Relaxed crystal structures

TlMg6AlSn8(BO3)16 (R-3), relaxed in r2SCAN:
{"group": "R-3", "cell": {"a": 9.46, "c": 30.569}, "sites": [["Tl", "3a", 0, 0, 0], ["Al", "3b", 0, 0, 0.5], ["Mg", "9e", 0.5, 0, 0], ["Mg", "9d", 0.5, 0, 0.5], ["Sn", "6c", 0, 0, 0.2493], ["Sn", "18f", 0.5006, -0.0032, 0.2469], ["B", "6c", 0, 0, 0.1267], ["B", "6c", 0, 0, 0.6218], ["B", "18f", 0.0023, 0.5029, 0.1267], ["B", "18f", 0.9922, 0.4971, 0.6191], ["O", "18f", 0.1425, 0.9926, 0.1281], ["O", "18f", 0.6435, 0.9971, 0.1273], ["O", "18f", 0.154, 0.5083, 0.1289], ["O", "18f", 0.6446, 0.5043, 0.1233], ["O", "18f", 0.1454, 0.9992, 0.6213], ["O", "18f", 0.6464, 0.9976, 0.6226], ["O", "18f", 0.1282, 0.4901, 0.6113], ["O", "18f", 0.6456, 0.4911, 0.6245]]}

AgMg6AlSn8(BO3)16 (R-3), relaxed in r2SCAN:
{"group": "R-3", "cell": {"a": 9.438, "c": 30.126}, "sites": [["Ag", "3a", 0, 0, 0], ["Al", "3b", 0, 0, 0.5], ["Mg", "9e", 0.5, 0, 0], ["Mg", "9d", 0.5, 0, 0.5], ["Sn", "6c", 0, 0, 0.2495], ["Sn", "18f", 0.5009, 0.9991, 0.2486], ["B", "6c", 0, 0, 0.1254], ["B", "6c", 0, 0, 0.6226], ["B", "18f", 0.0029, 0.5034, 0.1262], ["B", "18f", 0.9957, 0.4981, 0.6214], ["O", "18f", 0.144, 0.9953, 0.1266], ["O", "18f", 0.6449, 0.9977, 0.126], ["O", "18f", 0.1538, 0.5077, 0.1285], ["O", "18f", 0.6438, 0.5031, 0.1239], ["O", "18f", 0.1459, 1.0002, 0.6222], ["O", "18f", 0.6469, 0.9991, 0.6232], ["O", "18f", 0.1349, 0.4925, 0.617], ["O", "18f", 0.6457, 0.4936, 0.6245]]}
